Relaxed crystal structures

Sr2Pt3ZnSi4 (P-4m2), relaxed in r2SCAN+rVV10:
{"group": "P-4m2", "cell": {"a": 4.265, "c": 10.013}, "sites": [["Sr", "2g", 0, 0.5, 0.251], ["Pt", "1a", 0, 0, 0], ["Pt", "2g", 0, 0.5, 0.6193], ["Zn", "1b", 0.5, 0.5, 0], ["Si", "1c", 0.5, 0.5, 0.5], ["Si", "1d", 0, 0, 0.5], ["Si", "2g", 0, 0.5, 0.8653]]}

La3Ni2Si2N3 (I4/mmm), relaxed in r2SCAN+rVV10:
{"group": "I4/mmm", "cell": {"a": 3.793, "c": 21.977}, "sites": [["La", "2a", 0, 0, 0], ["La", "4e", 0, 0, 0.3808], ["Ni", "4d", 0, 0.5, 0.25], ["Si", "4e", 0, 0, 0.1934], ["N", "2b", 0, 0, 0.5], ["N", "4e", 0, 0, 0.1132]]}

Li2Pd2Si (Fddd), relaxed in r2SCAN+rVV10:
{"group": "Fddd", "origin": 2, "cell": {"a": 5.011, "b": 8.077, "c": 13.004}, "sites": [["Li", "16g", 0.125, 0.125, 0.5214], ["Pd", "16g", 0.125, 0.125, 0.3155], ["Si", "8a", 0.125, 0.125, 0.125]]}

Li2Pd2Si (I4/mmm), relaxed in r2SCAN+rVV10:
{"group": "I4/mmm", "cell": {"a": 2.992, "c": 15.546}, "sites": [["Si", "2a", 0, 0, 0], ["Pd", "4e", 0, 0, 0.4111], ["Li", "4e", 0, 0, 0.1916]]}

Ca2Ir2Si (C2/c), relaxed in r2SCAN+rVV10:
{"group": "C2/c", "cell": {"a": 9.66, "b": 5.786, "c": 7.268, "beta": 100.59}, "sites": [["Ca", "8f", 0.1457, 0.1317, 0.1387], ["Ir", "8f", 0.1326, 0.3571, 0.5102], ["Si", "4e", 0, 0.5669, 0.25]]}

Zr2PtSi2 (Immm), relaxed in r2SCAN+rVV10:
{"group": "Immm", "cell": {"a": 3.789, "b": 5.38, "c": 8.246}, "sites": [["Zr", "4i", 0, 0, 0.2954], ["Pt", "2b", 0, 0.5, 0.5], ["Si", "4g", 0, 0.2812, 0]]}
